Relaxed structures from a DFT study of PH2 adsorbed on Al/Rh-terminated RhAl(110)

They can include metastable forms and reference structures, such as a clean host or a free molecule. Learned potentials proposed many of the starting structures, and made any amorphous part.

A slab (Al32H2PRh32), relaxed in rev-vdW-DF2 with the first 32 atoms held:
67
Lattice="10.3569 0 0 -3.4523 9.7646 0 0 0 22.5" pbc="T T F"
Rh 0.863 1.221 6
Al 3.452 1.221 6
Rh 6.042 1.221 6
Al 8.631 1.221 6
Al 0 3.662 6
Rh 2.589 3.662 6
Al 5.178 3.662 6
Rh 7.768 3.662 6
Rh -0.863 6.103 6
Al 1.726 6.103 6
Rh 4.315 6.103 6
Al 6.905 6.103 6
Al -1.726 8.544 6
Rh 0.863 8.544 6
Al 3.452 8.544 6
Rh 6.042 8.544 6
Al 0 0 8.114
Rh 2.589 0 8.114
Al 5.178 0 8.114
Rh 7.768 0 8.114
Rh -0.863 2.441 8.114
Al 1.726 2.441 8.114
Rh 4.315 2.441 8.114
Al 6.905 2.441 8.114
Al -1.726 4.882 8.114
Rh 0.863 4.882 8.114
Al 3.452 4.882 8.114
Rh 6.042 4.882 8.114
Rh -2.589 7.324 8.114
Al 0 7.324 8.114
Rh 2.589 7.324 8.114
Al 5.179 7.324 8.114
Rh 0.877 1.203 10.194
Rh 6.028 1.238 10.194
Al 8.631 1.221 10.24
Al -0.01 3.669 10.241
Rh 2.61 3.655 10.194
Rh 7.758 3.667 10.187
Rh -0.871 6.111 10.187
Al 1.726 6.103 10.24
Rh 4.324 6.095 10.187
Al 3.463 8.537 10.241
Rh 6.051 8.539 10.187
Rh 0.842 8.551 10.194
Al 3.452 1.22 10.264
Al 5.183 3.669 10.258
Al 6.905 6.103 10.258
Al -1.731 8.537 10.258
Rh 7.796 0 12.243
Rh 9.465 2.441 12.243
Rh 0.853 4.909 12.243
Rh 2.599 7.297 12.243
Al 1.634 2.506 12.344
Rh 6.03 4.866 12.269
Rh -2.578 7.34 12.269
Al 1.818 9.7 12.344
Rh 2.632 0.06 12.376
Rh 4.273 2.381 12.376
Al -1.724 4.88 12.425
Al 5.176 7.325 12.425
Al 0.021 0.019 12.468
Al 6.883 2.422 12.468
Al 3.442 4.856 12.468
Al 0.011 7.35 12.468
P 3.452 1.221 14.218
H 4.327 0.606 15.164
H 2.58 1.841 15.163

A slab (Al32H2PRh32), relaxed in rev-vdW-DF2 with the first 32 atoms held:
67
Lattice="10.3569 0 0 -3.4523 9.7646 0 0 0 22.5" pbc="T T F"
Rh 0.863 1.221 6
Al 3.452 1.221 6
Rh 6.042 1.221 6
Al 8.631 1.221 6
Al 0 3.662 6
Rh 2.589 3.662 6
Al 5.178 3.662 6
Rh 7.768 3.662 6
Rh -0.863 6.103 6
Al 1.726 6.103 6
Rh 4.315 6.103 6
Al 6.905 6.103 6
Al -1.726 8.544 6
Rh 0.863 8.544 6
Al 3.452 8.544 6
Rh 6.042 8.544 6
Al 0 0 8.114
Rh 2.589 0 8.114
Al 5.178 0 8.114
Rh 7.768 0 8.114
Rh -0.863 2.441 8.114
Al 1.726 2.441 8.114
Rh 4.315 2.441 8.114
Al 6.905 2.441 8.114
Al -1.726 4.882 8.114
Rh 0.863 4.882 8.114
Al 3.452 4.882 8.114
Rh 6.042 4.882 8.114
Rh -2.589 7.324 8.114
Al 0 7.324 8.114
Rh 2.589 7.324 8.114
Al 5.179 7.324 8.114
Rh 0.874 1.212 10.183
Rh 6.028 1.238 10.201
Al 8.637 1.216 10.239
Rh 2.6 3.648 10.199
Al -0.003 3.659 10.237
Rh 7.756 3.669 10.192
Rh -0.874 6.106 10.185
Al 1.717 6.108 10.242
Rh 4.329 6.103 10.193
Al 3.451 8.548 10.237
Rh 6.048 8.539 10.185
Rh 0.853 8.553 10.183
Al 3.452 1.22 10.265
Al 5.178 3.666 10.267
Al 6.903 6.102 10.254
Al -1.729 8.541 10.253
Rh -0.853 2.444 12.234
Rh 0.83 4.884 12.243
Rh 2.569 7.352 12.242
Rh 4.31 9.756 12.237
Rh 2.585 0.003 12.263
Rh 7.75 7.305 12.26
Al 5.182 0.024 12.419
Al 10.342 0.002 12.422
Al 1.708 2.45 12.442
Al 6.97 2.409 12.432
Rh 4.293 2.492 12.367
Al 3.367 4.949 12.385
Rh 5.953 4.858 12.35
Al 8.592 4.857 12.44
Al -0.009 7.318 12.422
Al 5.159 7.326 12.454
H 4.399 2.595 14.177
P 5.557 3.654 14.351
H 6.577 2.625 14.569
